Ti6RhNi (Pm-3)

Ti6RhNi was modelled from Nb6RhNi (Pm-3; itself a constructed crystal) by replacing Nb by Ti.

We optimised the atoms and lattice with plane-wave r2SCAN, keeping the symmetry. For comparison we relaxed it with the hybrid HSE06, PBEsol and the machine-learned potential MACE-MPA-0.

Computing times, on virtual CPUs of a shared AMD EPYC server
Method | k-points | One run
r2SCAN | 8×8×8 | 34 s on 1 CPU
PBEsol | 8×8×8 | 30 s on 1 CPU
r2SCAN+rVV10 | 8×8×8 | 22 s on 1 CPU
HSE06 | 7×7×7 | 38 s on 6 CPUs
MACE-MPA-0 | n/a | under 1 s on 1 CPU
One run is the wall time to compute the 8-atom cell from scratch, at fixed geometry with those k-points, plus any analysis of its bands, orbitals and charges, which differs between methods.

The properties listed below are for a state with no moment on Ni. HSE06 tends to make a metal's bands too wide and its moments too large, so a GGA is often nearer to measurement. The density of states is a broadened average over interpolated bands, and can be 20% or more from the value at the Fermi level itself.

Property | r2SCAN | HSE06 | PBEsol | MACE-MPA-0
Formation energy (eV/atom) | −0.309 | −0.284 | −0.325 | −0.313
Volume per atom (Å³) | 15.23 | 15.14 | 14.85 | 15.24
Bulk modulus (GPa) | n/a | n/a | 152 | 133
Density of states at E_F (states/eV per atom) | 1.21 | 0.86 | 1.31 | n/a
Highest phonon at Γ (cm⁻¹) | n/a | 300 | 307 | 251

It has no band gap in r2SCAN, and the states at the Fermi level are mainly Ti d. It has none in HSE06 either.

At 0 K, PBEsol finds an imaginary vibration in a supercell of 64 atoms, which may only come from too few k-points.

The crystal is cubic (Pm-3). Its primitive cell in JSON:
{"lattice_angstrom": [[4.9579, 0.0, 0.0], [0.0, 4.9579, 0.0], [0.0, 0.0, 4.9579]], "species": ["Ni", "Ti", "Ti", "Ti", "Ti", "Ti", "Ti", "Rh"], "fractional": [[0.0, 0.0, 0.0], [0.2439, 0.0, 0.5], [0.7561, 0.0, 0.5], [0.5, 0.2439, 0.0], [0.5, 0.7561, 0.0], [0.0, 0.5, 0.2439], [0.0, 0.5, 0.7561], [0.5, 0.5, 0.5]]}